SrPbHf2S4O2 (Imm2)

This crystal was built from SrPbHf2O6 (Imm2; itself a constructed crystal) by replacing 66.7% of the O by S in an ordered pattern.

How was it computed?
PBEsol: plane-wave DFT, gave the structure
HSE06: hybrid DFT, at the PBEsol geometry
MACE-MPA-0: machine-learned potential, relaxed for itself

Computing times, on virtual CPUs of a shared AMD EPYC server
Method | k-points | One run
PBEsol | 7×7×7 | 96 s on 1 CPU
r2SCAN | 7×7×7 | 87 s on 1 CPU
HSE06 | 4×4×4 | 1.7 min on 2 CPUs
DD-r2SCANH | 4×4×4 | 83 s on 2 CPUs
MACE-MPA-0 | n/a | under 1 s on 1 CPU
One run is the wall time to compute the 10-atom cell from scratch, at fixed geometry with those k-points, plus any analysis of its bands, orbitals and charges, which differs between methods. One run of DD-r2SCANH leaves out the run for its permittivity.

An atom moved by 0.9 Å as the cell relaxed, so its bonds may not be those that it was built with. The cell's proportions changed by 29% as it relaxed. Spin-orbit coupling is left out of the properties listed below, though the crystal holds Pb. The formation energy's elemental references include the S8 molecule.

What does the calculation predict?
Band gap (eV): PBEsol gives 1.21, HSE06 gives 2.15
Formation energy (eV/atom): PBEsol gives −1.978, MACE-MPA-0 gives −1.977
Volume per atom (Å³): PBEsol gives 20.17, MACE-MPA-0 gives 20.55
Bulk modulus (GPa): PBEsol gives 79
Harmonic-mean hole mass (m_e): PBEsol gives 0.66

In PBEsol the gap is nearly direct; the valence edge is mainly S p; the conduction edge is mainly Hf d.

What is known of its stability?
At 0 K, PBEsol finds a vibration that is very soft or unstable, though r2SCAN in a DFT program finds no imaginary vibration at the zone centre.

Where are the atoms?
The crystal is orthorhombic (Imm2). Its primitive cell in extended XYZ format, in Å:
10
Lattice="3.5533 -3.6113 3.9294 3.5533 3.6113 -3.9294 -3.5533 3.6113 3.9294" pbc="T T T"
O 4.01 0 0
O 0.312 3.611 0
S 1.738 -1.723 1.889
S -1.816 5.335 2.041
S 1.738 1.723 1.889
S -1.816 1.888 2.041
Sr 6.702 0 0
Hf 3.523 0 1.938
Hf -0.031 3.611 1.992
Pb 2.89 3.611 0